Relaxed structures from a DFT study of an O vacancy near the interface of amorphous Al2O3 on amorphous InGa3Zn2O8

They can include metastable forms and reference structures, such as a clean host or a free molecule. Learned potentials proposed many of the starting structures, and made any amorphous part.

A reaction's end (Al52Ga30H2In10O157Zn20), relaxed in r2SCAN:
271
Lattice="11 0 0 0 11 0 0 0 25.3497" pbc="T T T"
Ga 8.332 3.824 0.229
O 7.882 9.381 0.219
O 0.198 9.885 0.25
In 2.509 3.89 0.458
Zn 3.53 0.553 0.748
Zn 7.737 0.36 0.759
Ga 5.56 5.224 0.95
O 5.839 7.171 0.922
Ga 9.573 9.027 0.945
Ga 3.18 7.29 1.03
O 5.75 3.181 1.214
O 8.886 5.368 1.218
O 3.689 5.5 1.159
In 10.885 6.101 1.199
O 1.361 7.607 1.158
H 2.713 9.944 1.254
O 8.958 2.741 1.621
O 2.943 2.245 1.658
Zn 10.92 2.808 1.73
O 0.309 0.908 1.79
Zn 1.345 10.086 1.961
H 4.538 10.683 2.04
O 9.02 10.464 2.166
O 6.563 0.47 2.259
O 0.768 4.428 2.337
O 9.833 7.719 2.341
O 3.89 8.044 2.623
Ga 6.093 2.148 2.652
O 5.99 5.464 2.803
Zn 8.275 6.397 2.825
Ga 5.595 7.302 3.041
O 7.255 7.985 3.249
Ga 10.206 0.353 3.26
Zn 8.739 3.694 3.26
Ga 3.982 9.958 3.356
Ga 2.836 2.025 3.455
In 7.322 9.998 3.528
O 0.325 9.815 3.628
O 2.683 0.256 3.826
O 4.651 2.504 3.879
O 1.033 6.736 3.895
Ga 10.737 8.03 3.936
O 7.264 2.579 4.026
Zn 4.794 4.591 3.959
Ga 1.282 4.83 4.073
O 10.008 1.937 4.254
O 8.768 5.237 4.332
Zn 2.882 7.178 4.341
O 5.463 9.886 4.482
O 1.77 2.92 4.602
O 3.104 5.189 4.657
O 8.752 10.755 4.916
O 5.002 7.234 4.963
O 2.991 8.983 5
Zn 1.607 10.311 5.1
Ga 8.328 1.592 5.224
Ga 5.529 2.477 5.57
O 10.072 8.013 5.63
O 5.9 4.292 5.664
O 0.555 4.713 5.823
Zn 10.738 2.932 5.868
Ga 4.641 8.889 5.922
O 6.698 1.175 6.138
In 7.838 4.999 6.228
Zn 4.84 5.971 6.366
O 8.802 2.888 6.53
In 2.485 3.883 6.515
Zn 10.78 6.344 6.591
O 4.064 2.424 6.723
In 9.181 9.598 6.692
O 0.602 10.311 6.695
O 4.555 10.477 6.995
O 7.139 9.191 7.187
O 0.983 2.481 7.445
Ga 6.335 10.823 7.38
O 9.231 5.752 7.498
O 1.395 7.055 7.451
O 6.348 6.072 7.599
Zn 1.537 0.616 7.748
O 3.706 5.119 7.71
O 4.27 8.054 7.72
Ga 0.902 8.744 7.762
O 8.892 0.263 8.091
Ga 4.459 1.919 8.441
In 8.052 2.225 8.489
O 10.164 8.838 8.463
Ga 3.89 9.785 8.648
O 6.142 1.17 8.708
Zn 2.927 6.716 8.702
In 6.225 7.847 8.755
O 3.156 0.743 8.888
Ga 5.441 4.855 8.871
O 2.074 9.503 8.909
O 7.13 4.029 9
Ga 0.384 2.75 9.211
Zn 8.798 5.142 9.255
O 9.663 3.235 9.545
O 4.513 3.311 9.635
O 5.51 9.704 9.616
O 0.274 0.886 9.717
O 1.631 3.966 9.822
Ga 9.611 10.953 9.803
O 4.867 6.32 9.923
Ga 9.545 7.907 9.913
O 7.817 7.322 9.966
Zn 1.933 0.036 10.354
O 10.093 6.234 10.39
Zn 6.309 0.245 10.565
O 8.22 1.019 10.566
O 2.144 6.924 10.625
Ga 3.106 3.346 10.809
O 9.819 9.481 10.983
In 0.776 5.396 11.201
O 3.019 9.81 11.323
O 2.469 1.753 11.503
In 9.17 2.606 11.678
Zn 7.865 6.318 11.724
Ga 4.442 6.375 11.731
Ga 2.214 8.3 11.891
O 5.325 1.035 12.047
O 3.553 4.677 12.026
O 0.015 3.534 12.066
O 8.203 4.462 12.127
O 6.09 6.905 12.386
Zn 3.679 0.183 12.52
O 10.293 1.05 12.802
Ga 1.068 1.554 12.76
Ga 9.867 9.116 12.84
O 3.512 7.473 12.966
O 8.516 7.842 12.959
O 0.646 8.34 12.991
O 0.679 5.653 13.302
Ga 6.192 1.87 13.397
O 1.966 0.06 13.482
Ga 6.749 8.238 13.523
O 8.037 2.114 13.616
O 5.993 3.68 13.67
Al 0.164 4.068 13.842
Zn 4.11 4.138 13.759
Al 7.833 4.098 13.819
O 6.578 10.034 13.764
O 1.375 2.784 14.037
Al 0.727 7.078 14.277
O 9.72 10.024 14.436
Ga 9.455 0.941 14.57
O 9.542 4.031 14.586
O 7.508 5.612 14.785
Al 3.765 7.508 14.796
O 4.214 5.708 15.008
O 5.527 1.361 15.107
O 5.779 7.617 15.079
O 3.396 9.308 15.082
Al 2.028 10.477 15.117
O 2.118 6.83 15.276
O 10.356 7.288 15.331
Al 6.492 10.843 15.3
O 3.318 3.436 15.508
Al 5.889 5.792 15.615
Al 8.795 6.496 15.718
Al 1.514 2.511 15.81
O 8.082 0.373 15.905
O 10.566 1.907 15.874
O 0.849 4.301 15.867
Al 2.554 5.144 15.854
Al 9.975 9.001 15.947
O 2.332 0.948 16.038
O 0.711 9.66 16.028
O 8.29 8.217 16.082
Al 4.823 2.7 16.157
Al 9.859 3.572 16.373
O 5.855 4.128 16.474
O 5.771 9.811 16.51
Al 6.618 8.217 16.728
Al 4.104 9.363 16.723
O 9.043 5.19 16.929
O 8.157 2.878 16.952
O 4.118 7.654 17.028
O 6.731 6.378 17.173
Al 7.372 4.427 17.36
Al 8.046 1.215 17.468
O 2.653 5.308 17.604
O 4.387 1.951 17.654
O 2.966 10.198 17.656
O 1.631 2.573 17.761
Al 1.209 9.629 17.759
Al 2.762 1.028 17.907
O 10.262 9.125 18.095
O 10.409 3.476 18.189
Al 2.942 6.982 18.152
O 1.478 7.964 18.228
O 6.616 0.633 18.331
Al 1.279 4.341 18.342
O 9.442 0.817 18.483
Al 0.009 1.806 18.528
O 6.926 8.553 18.455
O 0.988 0.216 18.574
O 0.208 5.737 18.596
Al 9.546 5.065 18.947
Al 7.326 6.847 18.926
Al 10.835 7.446 18.952
O 7.585 4.786 19.084
O 9.075 6.875 19.08
Al 5.209 1.577 19.207
Al 9.525 10.245 19.344
Al 6.456 10.078 19.365
O 3.473 0.952 19.668
O 4.819 9.355 19.687
O 3.526 6.805 19.79
O 6.008 2.935 20.142
O 1.972 4.24 20.072
O 6.035 6.456 20.088
O 0.56 1.893 20.242
O 8.026 10.072 20.236
Al 1.079 0.145 20.474
Al 6.22 4.718 20.53
O 5.779 0.479 20.621
O 2.208 9.74 20.614
O 9.855 4.696 20.67
O 0.267 7.505 20.675
Al 4.978 7.833 20.666
Al 3.881 10.502 20.685
Al 3.007 5.501 20.836
O 10.527 10.319 20.76
Al 1.384 3.024 21.247
O 4.444 4.642 21.44
Al 6.611 1.836 21.491
Al 0.104 5.831 21.527
Al 1.806 8.145 21.555
O 6.311 8.551 21.681
O 1.852 6.232 21.942
O 3.666 8.137 21.935
Al 7.663 9.56 21.903
O 8.292 2.347 21.971
O 7.242 4.893 22.043
Al 8.938 4.233 22.153
O 1.088 0.397 22.275
O 2.764 2.444 22.26
O 0.466 3.946 22.398
O 3.998 10.91 22.506
Al 10.694 10.168 22.58
Al 4.19 3.406 22.689
O 9.827 6.029 22.745
O 9.167 9.052 22.701
O 7.152 0.081 22.87
O 5.669 2.451 22.869
Al 2.561 0.815 23.056
O 0.877 8.819 23.05
Al 8.48 1.342 23.444
Al 6.63 5.76 23.477
Al 9.294 7.47 23.529
O 5.057 6.384 23.637
Al 4.261 7.903 23.551
Al 5.44 10.778 23.582
O 9.991 0.476 23.843
O 9.296 3.772 23.944
O 7.638 7.108 24.04
Al 0.065 3.904 24.075
O 5.429 9.123 24.231
O 4.077 3.495 24.449
O 2.118 0.571 24.707
O 2.913 8.05 24.684
Al 5.708 2.563 24.797
O 6.686 4.553 24.834
Al 1.059 8.399 24.817
O 5.096 0.847 24.937
O 7.559 1.909 24.864
O 0.96 5.098 24.993
O 10.283 7.664 24.983
O 0.47 2.547 25.118
Al 6.678 8.189 25.106
Al 0.382 0.725 25.198

A reaction's end (Al52Ga30H2In10O157Zn20), relaxed in r2SCAN:
271
Lattice="11 0 0 0 11 0 0 0 25.3497" pbc="T T T"
Ga 8.331 3.825 0.229
O 7.882 9.381 0.219
O 0.198 9.887 0.251
In 2.508 3.889 0.457
Zn 3.528 0.551 0.747
Zn 7.735 0.359 0.759
Ga 5.559 5.223 0.949
O 5.835 7.172 0.92
Ga 9.574 9.028 0.945
Ga 3.181 7.29 1.028
O 5.749 3.181 1.214
O 8.886 5.37 1.216
O 3.688 5.5 1.157
In 10.885 6.102 1.198
O 1.361 7.607 1.157
H 2.712 9.946 1.247
O 8.956 2.743 1.621
O 2.942 2.244 1.656
Zn 10.918 2.81 1.73
O 0.308 0.911 1.789
Zn 1.348 10.097 1.963
H 4.536 10.689 2.048
O 9.019 10.465 2.166
O 6.561 0.469 2.257
O 0.769 4.428 2.336
O 9.833 7.72 2.341
O 3.89 8.045 2.622
Ga 6.091 2.146 2.651
O 5.989 5.464 2.802
Zn 8.276 6.398 2.824
Ga 5.593 7.301 3.04
O 7.253 7.985 3.247
Ga 10.205 0.354 3.26
Zn 8.736 3.694 3.26
Ga 3.982 9.958 3.36
Ga 2.835 2.024 3.454
In 7.321 9.998 3.527
O 0.324 9.816 3.627
O 2.678 0.255 3.823
O 4.649 2.502 3.879
O 1.033 6.737 3.896
Ga 10.738 8.031 3.935
O 7.261 2.577 4.025
Zn 4.793 4.59 3.958
Ga 1.282 4.83 4.073
O 10.007 1.937 4.254
O 8.767 5.237 4.332
Zn 2.882 7.178 4.34
O 5.464 9.887 4.485
O 1.77 2.92 4.601
O 3.104 5.19 4.657
O 8.751 10.754 4.916
O 5.002 7.234 4.962
O 2.992 8.985 4.999
Zn 1.605 10.31 5.101
Ga 8.327 1.591 5.224
Ga 5.528 2.477 5.57
O 10.072 8.013 5.629
O 5.899 4.292 5.663
O 0.555 4.713 5.822
Zn 10.736 2.933 5.868
Ga 4.641 8.888 5.923
O 6.698 1.177 6.14
In 7.837 4.999 6.228
Zn 4.839 5.97 6.365
O 8.801 2.889 6.53
In 2.484 3.882 6.514
Zn 10.78 6.344 6.59
O 4.063 2.424 6.723
In 9.18 9.597 6.692
O 0.601 10.31 6.696
O 4.554 10.476 6.996
O 7.138 9.191 7.188
O 0.982 2.481 7.445
Ga 6.334 10.823 7.379
O 9.23 5.753 7.498
O 1.394 7.055 7.452
O 6.346 6.072 7.598
Zn 1.536 0.616 7.747
O 3.705 5.119 7.71
O 4.269 8.054 7.721
Ga 0.901 8.743 7.763
O 8.891 0.263 8.091
Ga 4.458 1.918 8.441
In 8.051 2.224 8.488
O 10.162 8.837 8.463
Ga 3.889 9.784 8.649
O 6.141 1.168 8.709
Zn 2.926 6.715 8.702
In 6.223 7.847 8.756
O 3.155 0.743 8.888
Ga 5.44 4.854 8.87
O 2.073 9.503 8.91
O 7.128 4.028 8.998
Ga 0.383 2.749 9.21
Zn 8.797 5.141 9.254
O 9.662 3.235 9.545
O 4.512 3.31 9.635
O 5.507 9.702 9.619
O 0.272 0.886 9.718
O 1.629 3.965 9.822
Ga 9.609 10.953 9.803
O 4.866 6.319 9.923
Ga 9.543 7.907 9.912
O 7.815 7.322 9.966
Zn 1.932 0.037 10.354
O 10.09 6.233 10.391
Zn 6.307 0.244 10.565
O 8.219 1.018 10.567
O 2.143 6.924 10.625
Ga 3.105 3.346 10.808
O 9.817 9.48 10.983
In 0.774 5.396 11.2
O 3.017 9.81 11.323
O 2.468 1.753 11.504
In 9.169 2.605 11.678
Zn 7.864 6.317 11.724
Ga 4.441 6.374 11.731
Ga 2.213 8.3 11.89
O 5.324 1.034 12.047
O 3.551 4.677 12.026
O 0.013 3.533 12.065
O 8.201 4.461 12.127
O 6.089 6.904 12.386
Zn 3.677 0.183 12.52
O 10.291 1.05 12.802
Ga 1.067 1.555 12.76
Ga 9.865 9.116 12.84
O 3.511 7.473 12.966
O 8.515 7.841 12.959
O 0.645 8.339 12.99
O 0.678 5.652 13.302
Ga 6.191 1.869 13.397
O 1.964 0.06 13.482
Ga 6.748 8.237 13.522
O 8.036 2.113 13.616
O 5.992 3.679 13.67
Al 0.163 4.067 13.842
Zn 4.109 4.137 13.758
Al 7.832 4.098 13.819
O 6.577 10.033 13.764
O 1.374 2.784 14.037
Al 0.726 7.078 14.277
O 9.719 10.023 14.436
Ga 9.454 0.94 14.57
O 9.541 4.03 14.586
O 7.507 5.612 14.784
Al 3.764 7.507 14.796
O 4.213 5.708 15.008
O 5.526 1.361 15.107
O 5.778 7.617 15.079
O 3.395 9.307 15.082
Al 2.027 10.477 15.117
O 2.116 6.83 15.276
O 10.355 7.287 15.331
Al 6.49 10.842 15.299
O 3.317 3.436 15.508
Al 5.888 5.791 15.615
Al 8.794 6.495 15.717
Al 1.513 2.511 15.81
O 8.08 0.373 15.905
O 10.565 1.907 15.874
O 0.848 4.301 15.867
Al 2.553 5.144 15.854
Al 9.974 9.001 15.947
O 2.331 0.948 16.038
O 0.71 9.659 16.028
O 8.289 8.216 16.081
Al 4.822 2.7 16.156
Al 9.858 3.571 16.373
O 5.854 4.128 16.473
O 5.77 9.811 16.509
Al 6.617 8.217 16.728
Al 4.103 9.363 16.723
O 9.041 5.19 16.929
O 8.156 2.877 16.952
O 4.117 7.654 17.027
O 6.73 6.377 17.172
Al 7.37 4.427 17.359
Al 8.044 1.214 17.468
O 2.652 5.308 17.604
O 4.386 1.951 17.654
O 2.965 10.198 17.655
O 1.63 2.573 17.761
Al 1.208 9.628 17.758
Al 2.761 1.028 17.906
O 10.261 9.125 18.094
O 10.408 3.476 18.189
Al 2.941 6.981 18.151
O 1.477 7.964 18.227
O 6.615 0.632 18.331
Al 1.278 4.341 18.342
O 9.441 0.817 18.482
Al 0.008 1.805 18.527
O 6.925 8.552 18.455
O 0.987 0.216 18.573
O 0.207 5.736 18.596
Al 9.545 5.065 18.947
Al 7.325 6.846 18.925
Al 10.834 7.446 18.951
O 7.584 4.786 19.083
O 9.073 6.875 19.079
Al 5.208 1.576 19.207
Al 9.524 10.245 19.344
Al 6.455 10.078 19.365
O 3.472 0.951 19.667
O 4.817 9.355 19.686
O 3.525 6.804 19.789
O 6.008 2.934 20.141
O 1.97 4.239 20.071
O 6.034 6.455 20.087
O 0.558 1.893 20.241
O 8.025 10.072 20.236
Al 1.077 0.145 20.472
Al 6.219 4.718 20.529
O 5.778 0.479 20.62
O 2.207 9.74 20.612
O 9.854 4.697 20.669
O 0.266 7.506 20.675
Al 4.976 7.833 20.665
Al 3.879 10.501 20.685
Al 3.006 5.501 20.835
O 10.526 10.319 20.759
Al 1.382 3.024 21.247
O 4.443 4.642 21.439
Al 6.61 1.835 21.491
Al 0.103 5.832 21.526
Al 1.804 8.145 21.555
O 6.31 8.551 21.679
O 1.851 6.232 21.941
O 3.665 8.137 21.934
Al 7.662 9.56 21.903
O 8.291 2.346 21.97
O 7.241 4.893 22.042
Al 8.938 4.232 22.153
O 1.087 0.398 22.274
O 2.763 2.444 22.258
O 0.464 3.945 22.397
O 3.997 10.91 22.505
Al 10.694 10.168 22.579
Al 4.189 3.406 22.688
O 9.826 6.03 22.745
O 9.166 9.052 22.701
O 7.151 0.081 22.87
O 5.668 2.45 22.868
O 0.876 8.82 23.05
Al 2.559 0.816 23.055
Al 8.479 1.342 23.444
Al 6.63 5.76 23.476
Al 9.293 7.471 23.529
Al 4.261 7.904 23.549
O 5.057 6.385 23.634
Al 5.439 10.778 23.581
O 9.989 0.476 23.842
O 9.294 3.772 23.944
O 7.637 7.108 24.039
Al 0.063 3.906 24.074
O 5.43 9.123 24.23
O 4.076 3.495 24.448
O 2.116 0.574 24.706
O 2.913 8.053 24.683
Al 5.706 2.563 24.797
O 6.684 4.554 24.833
Al 1.06 8.4 24.818
O 5.094 0.847 24.937
O 7.558 1.909 24.864
O 0.96 5.099 24.992
O 10.283 7.665 24.982
O 0.467 2.548 25.118
Al 6.677 8.189 25.106
Al 0.38 0.727 25.197

A reaction's end (Al52Ga30H2In10O157Zn20), relaxed in r2SCAN:
271
Lattice="11 0 0 0 11 0 0 0 25.3497" pbc="T T T"
Ga 8.356 3.917 0.221
O 7.902 9.373 0.215
O 0.33 9.893 0.329
In 2.5 3.823 0.435
O 5.659 7.13 0.707
Zn 7.692 0.364 0.775
Zn 3.501 0.526 0.804
Ga 9.606 9.081 0.945
Ga 5.558 5.207 0.959
Ga 3.361 7.213 0.958
O 5.768 3.201 1.204
O 3.682 5.394 1.151
O 8.94 5.453 1.19
O 1.508 7.714 1.185
In 10.972 6.18 1.268
H 5.226 9.206 1.274
H 5.48 9.904 1.32
O 8.949 2.813 1.599
O 0.328 0.998 1.749
O 2.98 2.217 1.705
Zn 10.897 2.868 1.695
Zn 1.621 9.793 1.882
O 8.99 10.537 2.15
O 6.373 0.456 2.212
O 0.773 4.444 2.331
O 9.853 7.788 2.332
Ga 6.055 2.172 2.653
O 3.88 7.843 2.662
O 5.991 5.533 2.803
Zn 8.278 6.435 2.788
O 7.233 8.028 3.11
Ga 10.289 0.372 3.165
Zn 8.707 3.729 3.252
Ga 5.576 7.338 3.253
Ga 3.658 9.935 3.315
Ga 2.825 2.053 3.507
In 7.236 10.036 3.5
O 0.387 9.845 3.572
O 0.929 6.715 3.825
O 4.645 2.595 3.877
Zn 4.77 4.636 3.941
Ga 10.719 8.095 3.948
O 7.287 2.554 3.969
Ga 1.241 4.827 4.085
O 2.851 0.416 4.238
O 5.278 9.776 4.232
O 10.012 1.866 4.274
O 8.728 5.272 4.316
Zn 2.78 7.153 4.257
O 1.732 2.984 4.601
O 3.081 5.24 4.674
O 8.64 10.708 4.92
O 2.864 8.928 4.974
O 5.078 7.262 5.087
Zn 1.547 10.377 5.134
Ga 8.304 1.559 5.196
Ga 5.474 2.495 5.582
O 5.882 4.306 5.649
O 10.049 8.032 5.63
O 0.501 4.727 5.835
Zn 10.705 2.92 5.861
Ga 4.541 8.913 5.866
O 6.629 1.155 6.066
In 7.803 5.003 6.217
Zn 4.781 5.952 6.411
O 8.754 2.878 6.503
In 2.428 3.906 6.544
Zn 10.727 6.354 6.594
O 4.028 2.471 6.74
In 9.137 9.611 6.69
O 0.51 10.314 6.703
O 4.524 10.467 6.93
O 7.099 9.198 7.176
O 0.949 2.479 7.445
Ga 6.295 10.831 7.358
O 9.176 5.763 7.497
O 1.33 7.059 7.471
O 6.303 6.056 7.632
O 3.644 5.127 7.746
O 4.198 8.067 7.732
Zn 1.487 0.604 7.758
Ga 0.839 8.749 7.766
O 8.862 0.279 8.084
Ga 4.431 1.947 8.448
In 8.038 2.236 8.486
O 10.104 8.853 8.476
Ga 3.849 9.798 8.612
O 6.118 1.193 8.669
Zn 2.877 6.735 8.716
In 6.178 7.862 8.738
O 3.146 0.744 8.866
Ga 5.425 4.864 8.916
O 2.021 9.55 8.875
O 7.108 4.024 9.039
Ga 0.364 2.753 9.215
Zn 8.759 5.145 9.257
O 9.646 3.245 9.542
O 5.48 9.741 9.569
O 0.252 0.889 9.713
O 4.492 3.319 9.659
O 1.607 3.972 9.827
Ga 9.589 10.95 9.792
Ga 9.488 7.922 9.926
O 4.841 6.332 9.95
O 7.758 7.356 9.979
Zn 1.923 0.049 10.349
O 10.026 6.241 10.405
Zn 6.29 0.261 10.538
O 8.201 1.024 10.559
O 2.073 6.94 10.612
Ga 3.076 3.36 10.826
O 9.799 9.491 10.992
In 0.724 5.405 11.195
O 3.002 9.804 11.304
O 2.455 1.75 11.497
In 9.162 2.599 11.68
Zn 7.866 6.313 11.727
Ga 4.456 6.369 11.761
Ga 2.2 8.296 11.887
O 5.323 1.022 12.048
O 3.547 4.681 12.042
O 0.001 3.537 12.065
O 8.196 4.454 12.133
O 6.098 6.889 12.417
Zn 3.68 0.163 12.511
O 10.295 1.045 12.804
Ga 1.072 1.536 12.77
Ga 9.866 9.119 12.845
O 3.508 7.479 12.963
O 8.522 7.838 12.965
O 0.642 8.341 12.996
O 0.67 5.652 13.3
Ga 6.194 1.852 13.401
O 1.978 0.048 13.489
Ga 6.761 8.233 13.539
O 8.039 2.101 13.619
O 5.995 3.663 13.675
Al 0.166 4.062 13.841
Zn 4.117 4.125 13.766
Al 7.834 4.089 13.825
O 6.585 10.029 13.777
O 1.384 2.781 14.031
Al 0.729 7.074 14.277
O 9.726 10.022 14.442
Ga 9.458 0.938 14.577
O 9.545 4.018 14.587
O 7.514 5.604 14.791
Al 3.77 7.505 14.801
O 4.222 5.705 15.007
O 5.534 1.352 15.115
O 5.79 7.612 15.092
O 3.409 9.303 15.093
Al 2.042 10.472 15.13
O 2.122 6.824 15.272
O 10.363 7.285 15.336
Al 6.5 10.836 15.314
O 3.326 3.43 15.514
Al 5.895 5.787 15.623
Al 8.802 6.491 15.724
Al 1.522 2.508 15.808
O 8.091 0.368 15.915
O 10.579 1.903 15.873
O 0.855 4.296 15.859
Al 2.559 5.139 15.852
Al 9.984 8.998 15.948
O 2.343 0.949 16.041
O 0.718 9.658 16.038
O 8.301 8.214 16.09
Al 4.833 2.694 16.164
Al 9.87 3.567 16.374
O 5.864 4.123 16.479
O 5.782 9.801 16.524
Al 6.632 8.21 16.742
Al 4.115 9.355 16.739
O 9.058 5.184 16.93
O 8.17 2.87 16.952
O 4.123 7.643 17.028
O 6.748 6.368 17.179
Al 7.388 4.421 17.359
Al 8.056 1.209 17.479
O 2.658 5.301 17.601
O 4.404 1.945 17.665
O 2.968 10.197 17.654
O 1.643 2.572 17.766
Al 1.215 9.626 17.771
Al 2.777 1.026 17.913
O 10.279 9.122 18.114
O 10.422 3.474 18.195
Al 2.948 6.971 18.151
O 1.49 7.959 18.237
O 6.632 0.615 18.342
Al 1.292 4.336 18.35
O 9.461 0.823 18.486
Al 0.025 1.808 18.535
O 6.944 8.534 18.47
O 0.997 0.218 18.585
O 0.222 5.731 18.608
Al 7.343 6.83 18.936
Al 9.563 5.055 18.96
Al 10.847 7.44 18.963
O 7.611 4.766 19.085
O 9.09 6.863 19.093
Al 5.231 1.552 19.216
Al 6.472 10.053 19.389
Al 9.554 10.255 19.351
O 4.813 9.344 19.647
O 3.488 0.942 19.674
O 3.549 6.787 19.782
O 1.986 4.237 20.076
O 6.046 6.419 20.081
O 6.063 2.891 20.154
O 8.058 10.09 20.235
O 0.572 1.901 20.254
Al 1.093 0.156 20.486
Al 6.244 4.684 20.527
O 5.789 0.441 20.63
Al 4.998 7.818 20.627
O 2.207 9.748 20.608
O 9.876 4.692 20.688
O 0.283 7.501 20.687
Al 3.891 10.477 20.684
Al 3.04 5.485 20.834
O 10.544 10.331 20.778
Al 1.406 3.027 21.257
O 4.463 4.578 21.399
Al 6.652 1.782 21.505
Al 0.137 5.825 21.544
Al 1.829 8.148 21.54
O 6.36 8.553 21.584
O 1.896 6.244 21.937
O 3.691 8.185 21.887
Al 7.697 9.556 21.894
O 8.333 2.323 21.992
O 7.277 4.863 22.036
Al 8.957 4.185 22.151
O 1.099 0.406 22.297
O 2.776 2.431 22.268
O 0.513 3.978 22.406
O 4.006 10.912 22.505
Al 10.721 10.172 22.594
Al 4.221 3.373 22.677
O 9.195 9.055 22.716
O 9.887 6.03 22.788
O 7.18 0.085 22.857
O 5.688 2.396 22.876
O 0.915 8.83 23.05
Al 2.58 0.809 23.07
Al 6.659 5.759 23.448
O 5.073 6.356 23.428
Al 8.513 1.332 23.48
Al 4.311 7.89 23.481
Al 9.336 7.474 23.553
Al 5.453 10.795 23.568
O 10.026 0.462 23.908
O 9.329 3.756 23.952
O 7.667 7.106 24.032
Al 0.094 3.981 24.079
O 5.492 9.112 24.12
O 4.095 3.456 24.438
O 2.979 8.025 24.646
O 2.163 0.528 24.734
Al 5.717 2.532 24.805
O 6.709 4.574 24.824
Al 1.127 8.392 24.795
O 7.551 1.882 24.872
O 5.084 0.809 24.974
O 0.977 5.164 25.026
O 10.347 7.712 24.997
O 0.582 2.595 25.08
Al 6.687 8.19 25.078
Al 0.436 0.746 25.244
